Relaxed structures from a DFT study of interstitial H near the interface of amorphous HfO2 on amorphous InGaZnO4

They can include metastable forms and reference structures, such as a clean host or a free molecule. Learned potentials proposed many of the starting structures, and made any amorphous part.

A periodic cell (Ga40HHf80In40O320Zn40, charge -1), relaxed in HSE06:
521
Lattice="11 11 0 -11 11 0 0 0 26.3517" pbc="T T T"
O -4.951 8.405 0.121
O 6.066 8.424 0.1
O -3.136 12.036 0.062
O 7.904 12.056 0.066
In -9.292 9.298 0.253
In 1.731 9.341 0.252
O 4.375 16.713 0.436
O 4.382 5.755 0.454
O -5.826 11.082 0.488
O 5.175 11.116 0.5
Ga 0.887 4.337 0.731
O -7.57 8.269 0.673
O 3.433 8.302 0.705
Ga 0.869 15.347 0.713
In -1.443 2.147 0.895
O -0.595 5.617 0.91
In -1.496 13.181 0.857
O -0.604 16.625 0.911
Zn -5.767 13.027 0.99
Zn 5.231 13.047 1.021
O 0.198 7.993 1.138
O 0.172 18.978 1.115
O -3.348 9.772 1.541
O 7.671 9.788 1.515
Zn -4.027 7.485 1.601
Zn 6.97 7.479 1.572
O -3.812 5.414 1.693
O -3.807 16.416 1.658
In -6.169 9.559 1.822
In 4.851 9.578 1.82
In -1.297 9.571 1.867
O -10.263 10.293 1.864
O 0.748 10.311 1.863
In -9.112 12.029 1.912
In 1.882 12.057 1.92
In -1.297 20.53 1.867
O 0.79 2.848 2.009
O 1.85 5.381 1.991
O 0.79 13.871 2.002
O 1.848 16.382 1.973
Zn -3.732 11.596 2.058
Zn 7.275 11.601 2.057
Ga -1.998 5.508 2.232
In 3.628 6.625 2.216
O -7.349 13.144 2.204
O 3.65 13.16 2.22
Ga -2.005 16.519 2.235
In 3.631 17.604 2.193
O -2.215 7.442 2.305
O -2.235 18.449 2.331
O -4.395 13.423 2.373
O 6.615 13.425 2.384
Ga 0.639 6.771 2.466
Ga 0.634 17.765 2.451
O -1.752 3.671 2.635
O -1.749 11.898 2.647
O -1.767 14.676 2.631
O 9.252 11.898 2.671
O -5.654 7.744 2.784
O 5.362 7.756 2.777
O -7.8 10.436 2.833
O 3.21 10.45 2.831
Zn 2.949 3.773 2.9
Zn 2.931 14.787 2.899
Zn -4.827 15.226 2.855
Zn 6.186 15.22 2.916
O 1.968 7.83 3.135
O 1.966 18.827 3.108
O -5.148 10.845 3.393
O 5.864 10.848 3.401
O 4.501 4.896 3.463
O 4.495 15.893 3.472
O -0.538 5.931 3.647
Ga -9.377 9.613 3.574
Ga 1.639 9.627 3.569
O -0.538 16.932 3.643
Zn -6.763 11.929 3.707
Zn 4.242 11.935 3.713
In 0.108 3.854 3.797
Zn -2.862 13.461 3.825
Zn 8.157 13.456 3.837
In 0.096 14.854 3.789
O -0.725 9.308 3.925
O -0.713 20.296 3.931
O -9.783 11.604 4.103
O 1.22 11.615 4.102
O -3.349 5.993 4.538
In -1.897 7.605 4.511
O -3.34 16.986 4.532
In -1.891 18.6 4.524
O 1.997 4.02 4.59
In -0.813 11.385 4.584
In 10.189 11.373 4.593
O 1.982 15.022 4.592
In -5.221 7.183 4.747
In 5.799 7.184 4.736
Ga -4.16 10.376 4.84
O 3.69 6.854 4.94
Ga 6.843 10.378 4.854
O 3.671 17.843 4.949
O -3.729 8.644 4.981
O 7.28 8.646 4.997
O -4.216 14.264 5.047
O 6.786 14.274 5.041
O -0.791 2.643 5.193
O -2.827 11.661 5.236
O 8.177 11.663 5.247
O -0.791 13.642 5.191
O -8.953 9.426 5.431
O 2.061 9.442 5.428
O -7.26 12.689 5.401
O 3.745 12.7 5.405
In 3.634 4.856 5.54
In 3.621 15.845 5.546
Ga -3.748 4.819 5.896
Ga -3.747 15.812 5.889
Ga -8.008 8.021 6.132
Ga 3.003 8.032 6.123
In -8.986 11.614 6.087
In 2.018 11.62 6.088
Zn -5.567 13.153 6.06
Zn 5.438 13.158 6.064
O -5.373 5.615 6.308
O -5.027 11.08 6.32
O 5.974 11.086 6.332
O -5.363 16.624 6.301
O -1.092 7.501 6.454
O -0.044 10.742 6.484
O -1.093 18.496 6.47
O -0.045 21.738 6.497
O -6.26 8.475 6.72
O 4.742 8.485 6.729
Zn 0.379 8.791 6.749
Zn 0.376 19.787 6.765
Ga -0.369 3.046 6.942
Ga -0.368 14.043 6.939
Ga -3.272 11.967 7.084
Ga 7.734 11.974 7.093
O 0.063 4.761 7.427
O -2.678 4.895 7.399
O 1.812 7.424 7.362
O 0.059 15.755 7.433
O -2.682 15.893 7.399
O 1.809 18.419 7.38
Ga -6.132 10.147 7.464
Ga 4.869 10.154 7.478
O 0.996 1.919 7.591
O 3.292 4.519 7.555
Ga -1.244 6.091 7.576
O 0.997 12.918 7.598
O 3.283 15.506 7.563
Ga -1.248 17.084 7.59
Zn -5.465 6.966 7.73
Zn 5.548 6.973 7.723
O -7.876 10.704 7.697
O 3.127 10.717 7.705
O -4.535 13.236 7.702
O 6.468 13.245 7.709
O -1.811 2.167 7.767
O -1.812 13.163 7.76
Zn 1.738 5.61 8.08
O -2.558 10.586 8.071
O 8.445 10.589 8.074
Zn 1.732 16.603 8.091
In -0.616 11.372 8.414
In 10.387 11.374 8.428
O -3.838 7.287 8.696
O 7.174 7.298 8.694
O 0.59 9.53 8.825
O 0.584 20.515 8.834
In -3.209 3.46 8.926
In -3.21 14.452 8.916
O -5.265 10.409 9.03
O 5.739 10.42 9.046
Zn 2.012 2.269 9.159
Ga 4.195 4.542 9.248
Zn 2.017 13.263 9.166
Ga 4.192 15.539 9.25
O 4.498 6.446 9.251
O -0.776 6.672 9.317
In -3.467 9.197 9.269
In 7.544 9.205 9.276
Ga -8.641 10 9.252
Ga 2.363 10.003 9.259
O 4.479 17.438 9.254
O -0.767 17.647 9.337
Zn -5.516 12.388 9.452
Zn 5.492 12.397 9.462
O -7.079 13.695 9.546
O 3.922 13.696 9.564
O -7.399 8.906 10.028
O 3.622 8.916 10.018
O -4.903 15.492 9.982
O 6.089 15.489 9.994
O 2.395 5.398 10.098
Ga -0.119 8.327 10.052
O 2.37 16.392 10.11
Ga -0.117 19.313 10.066
O -8.88 11.475 10.262
O 2.147 11.478 10.277
O -3.837 12.956 10.273
O 7.171 12.965 10.287
O -0.899 11.897 10.368
O 10.091 11.889 10.382
In 6.315 6.605 10.544
Ga 3.146 7.139 10.531
Ga 3.127 18.131 10.545
O -2.006 3.968 10.603
In -4.705 6.606 10.553
O -1.741 9.019 10.587
O -2.039 14.959 10.633
O -1.739 20.002 10.591
Ga -1.407 5.699 10.773
Ga -1.411 16.68 10.792
O 1.341 2.773 10.932
O 1.339 13.761 10.949
O 1.379 7.896 11.042
O -4.551 8.764 11.073
O 6.467 8.777 11.087
Ga -6.11 9.834 11.12
Ga 4.904 9.847 11.115
O 1.362 18.877 11.082
O -6.012 11.662 11.278
O 5.011 11.677 11.304
In -2.652 11.699 11.35
In 8.341 11.702 11.381
Zn 0.639 11.625 11.549
Ga 1.683 4.423 11.626
O -2.853 6.444 11.604
Zn -10.364 11.579 11.561
In -7.643 12.859 11.568
In 3.363 12.859 11.583
Ga 1.668 15.417 11.637
O -2.846 17.447 11.615
Zn -4.17 14.392 11.673
Zn 6.765 14.371 11.699
O -0.019 5.24 11.879
O -6.494 6.728 11.859
O 4.536 6.743 11.856
O -0.044 16.202 11.926
O 3.461 3.926 12.169
O 3.43 14.925 12.197
In -1.134 3.262 12.466
In -2.43 8.456 12.526
O 0.303 9.943 12.539
In -1.137 14.26 12.528
In -2.429 19.447 12.533
O 0.241 20.919 12.562
O -6.756 9.432 12.816
O 4.248 9.432 12.805
Ga 4.449 5.243 12.873
Ga 1.055 8.312 12.934
O -3.01 10.505 12.948
O -3.028 13.19 12.863
O 7.906 13.185 12.891
Ga 4.43 16.237 12.895
O 8.055 10.504 12.99
Ga 1.025 19.31 12.971
O -0.297 1.532 13.144
O 6.152 15.543 13.143
O -4.799 15.562 13.121
O -0.227 12.547 13.18
O -0.623 7.504 13.341
O -8.444 12.002 13.271
O 2.624 12.036 13.332
O 2.006 6.691 13.406
O -0.641 18.477 13.392
Zn 5.533 8.287 13.527
O 1.976 17.689 13.464
O 1.079 3.892 13.559
Zn -5.451 8.331 13.561
O 1.082 14.906 13.626
Zn -3.272 5.806 13.724
O -3.764 7.65 13.837
Zn -3.252 16.819 13.788
O 7.234 7.64 13.855
O -1.648 4.619 13.966
Zn -0.647 10.694 13.968
Zn 10.234 10.704 13.951
O -1.676 15.625 14.046
Hf 0.197 5.737 14.107
Zn 3.258 10.335 14.154
Zn -7.735 10.359 14.158
Hf 0.203 16.735 14.171
Hf 1.35 2.089 14.444
Hf 1.404 13.108 14.493
Hf -3.595 11.913 14.558
Hf 7.381 11.98 14.61
O 4.269 5.494 14.706
O 1.858 8.849 14.723
O 4.242 16.532 14.723
O 1.853 19.863 14.736
O -5.364 13.156 14.804
O 5.612 13.264 15.064
Hf 2.988 7.133 15.249
O 4.728 8.203 15.347
O -2.026 10.834 15.319
Hf -5.332 15.129 15.278
Hf 2.986 18.157 15.277
O -6.287 8.228 15.362
O 8.909 10.882 15.373
Hf 5.645 15.242 15.407
O -10.393 11.298 15.486
O 0.67 11.304 15.517
O -3.682 5.198 15.675
O 1.608 5.689 15.741
O -4.897 10.801 15.696
O 6.061 10.841 15.716
O -2.63 13.311 15.71
O 8.361 13.351 15.722
O -8.251 13.559 15.823
O 1.629 16.693 15.836
O -0.009 2.761 15.885
O -0.835 5.997 15.89
O 2.839 13.617 15.87
O 0.006 13.759 15.922
O -3.764 16.184 15.876
O -0.814 16.966 15.969
O -7.677 10.808 16.052
O 3.332 10.752 16.061
Hf -1.838 4.251 16.184
Hf -1.751 15.175 16.238
Hf -6.449 12.357 16.445
Hf 4.531 12.258 16.538
Hf -1.065 1.143 16.568
Hf -1.04 12.091 16.553
Hf 1.349 9.705 16.733
Hf -9.668 9.753 16.701
Hf -5.131 9.038 16.811
Hf 5.873 9.039 16.788
O -3.474 8.005 16.948
O 7.59 8.094 16.895
O -5.965 14.563 16.99
O 2.441 7.83 17.122
O -0.159 8.228 17.127
O 2.421 18.856 17.141
O -0.158 19.243 17.136
O 5.373 15.261 17.337
Hf 0.585 6.341 17.412
Hf 1.726 3.277 17.481
Hf 1.792 14.322 17.537
Hf 0.609 17.387 17.485
O -0.163 4.298 17.601
O -0.066 15.285 17.692
O -0.482 10.567 17.791
O 10.501 10.601 17.785
O -5.895 7.361 17.901
O 5.199 7.416 17.927
O -2.694 4.604 17.962
O -5.185 12.296 18.004
O 5.88 12.472 18.036
O -2.555 15.597 17.993
Hf -4.025 17.145 17.985
Hf -1.92 8.707 18.13
Hf -1.898 19.796 18.136
Hf -4.227 6.097 18.157
O -1.691 1.964 18.308
O -1.625 12.939 18.283
O -7.619 13.196 18.317
O 3.508 13.261 18.27
O 2.033 5.086 18.405
O -8.737 10.229 18.359
O 2.295 10.213 18.37
O 5.131 9.931 18.519
O -3.012 10.354 18.515
O 7.987 10.418 18.542
O -5.869 9.814 18.577
O 2.131 16.135 18.576
O 0.943 1.949 18.693
O 1.084 12.934 18.69
Hf -7.445 8.452 19.007
Hf 3.638 8.461 19.047
Hf -5.752 14.04 19.047
O -5.021 15.954 19.122
O -2.835 7.164 19.212
Hf 5.249 14.204 19.16
O -2.78 18.183 19.179
Hf -1.134 3.759 19.301
O -0.353 6.121 19.312
Hf -1.158 14.706 19.364
O -0.412 17.069 19.37
Hf -1.277 11.343 19.634
Hf 9.751 11.414 19.648
O -5.129 5.265 19.705
O 1.763 7.747 19.716
Hf 6.366 11.267 19.744
Hf -8.446 11.796 19.689
Hf 2.612 11.803 19.688
O 1.662 18.728 19.684
Hf -4.656 11.172 19.754
O -0.965 8.973 19.95
O -0.954 20.095 19.94
O -4.082 13.308 20.045
H 3.44 5.42 20.127
O 6.869 13.497 20.182
Hf 1.513 5.759 20.362
O -6.443 12.192 20.368
O 4.601 12.27 20.374
Hf 1.386 16.737 20.4
O -2.317 4.757 20.548
O -8.006 9.867 20.62
O 3.046 9.917 20.628
O 0.583 11.128 20.624
O -2.375 15.66 20.639
O 0.468 4.053 20.714
O -6.735 7.552 20.666
O 4.345 7.666 20.75
O -10.399 11.194 20.661
O -1.2 13.08 20.731
O 0.453 14.986 20.75
O -1.241 2.197 20.767
O 4.185 14.819 20.792
Hf -1.684 6.661 20.911
O -2.847 11.065 20.892
O 8.166 11.18 20.902
Hf 0.864 9.09 21.024
O -6.096 14.7 21.021
Hf -1.758 17.59 20.963
Hf 0.83 20.111 21.039
O -8.658 13.123 21.326
O 2.326 12.966 21.383
O -4.996 9.886 21.472
O 6.028 9.967 21.457
Hf -3.873 14.581 21.607
Hf 4.685 16.694 21.596
Hf -3.445 3.551 21.744
Hf 4.479 5.727 21.727
O 0.188 7.071 21.743
O 0.162 18.015 21.747
Hf 0.432 13.157 21.85
O -3.058 18.862 21.823
Hf 0.44 2.268 21.859
O -3.044 7.801 21.87
O 2.548 16.908 22.009
O -4.527 16.43 22.148
O 2.449 5.923 22.154
O -4.469 5.204 22.287
Hf -6.802 9.177 22.253
Hf 4.209 9.253 22.277
Hf 4.156 13.324 22.325
Hf -3.071 9.749 22.399
Hf 7.937 9.792 22.364
Hf -6.864 13.235 22.354
O 2.1 8.719 22.626
O -0.931 9.547 22.603
O 2.093 19.658 22.615
O -0.885 20.565 22.569
O -2.027 5.624 22.875
O -6.979 11.174 22.851
O 4.071 11.249 22.872
O -4.888 13.317 22.928
O 6.187 13.425 22.891
O -2.036 16.778 22.911
O -5.889 7.368 23.095
O -2.51 14.077 23.137
O 5.024 7.444 23.179
O 4.172 15.278 23.211
O -2.277 2.898 23.26
O 4.06 4.261 23.252
O 0.639 0.826 23.453
O 0.411 3.39 23.539
Hf 1.485 7.026 23.517
O 0.649 11.784 23.474
O 0.309 14.325 23.507
Hf -3.776 17.778 23.546
Hf 1.526 17.946 23.46
Hf -3.734 6.716 23.562
O 8.534 11.124 24.012
O -2.474 11.17 23.99
O -3.713 8.753 24.131
O 7.269 8.79 24.088
O -7.742 13.048 24.324
O 3.255 13.136 24.304
Hf -1.352 15.385 24.265
Hf -1.297 4.411 24.354
Hf -0.599 10.425 24.376
Hf -0.578 21.417 24.363
O -7.03 9.229 24.508
Hf -3.668 12.963 24.534
O 0.069 6.039 24.631
O 3.929 9.312 24.575
O -4.883 11.276 24.593
O 6.132 11.317 24.604
Hf 7.334 12.985 24.576
O 0.078 16.998 24.589
O 2.957 17.325 24.703
O 2.915 6.388 24.765
O -5.101 5.834 24.892
O 0.606 8.652 24.925
Hf -6.879 11.193 24.891
Hf 4.13 11.271 24.902
O -5.132 16.833 24.86
O 0.62 19.613 24.894
Hf 1.214 2.059 25.005
Hf 1.186 13.074 25.013
Hf 4.008 4.381 25.221
Hf 3.998 15.342 25.172
O -2.517 6.347 25.28
Hf -6.415 7.399 25.324
Hf 4.559 7.447 25.335
O -2.557 17.342 25.303
O -2.753 3.596 25.607
O -2.727 14.537 25.603
Hf -3.731 10.012 25.804
Hf 7.303 10.026 25.778
O -5.441 14.1 25.752
O 5.561 14.075 25.75
Hf -0.863 18.248 25.847
O -0.194 0.811 25.919
Hf -0.867 7.283 25.896
O -1.699 9.267 25.908
O -0.229 11.836 25.92
O -0.262 14.372 25.926
O -1.688 20.241 25.873
O -0.247 3.345 25.951
O 2.275 3.684 26.026
O 2.25 14.697 26.001
O -8.622 11.339 26.14
O 2.363 11.412 26.14
Zn -4.146 4.81 26.242
Zn -4.091 15.834 26.183
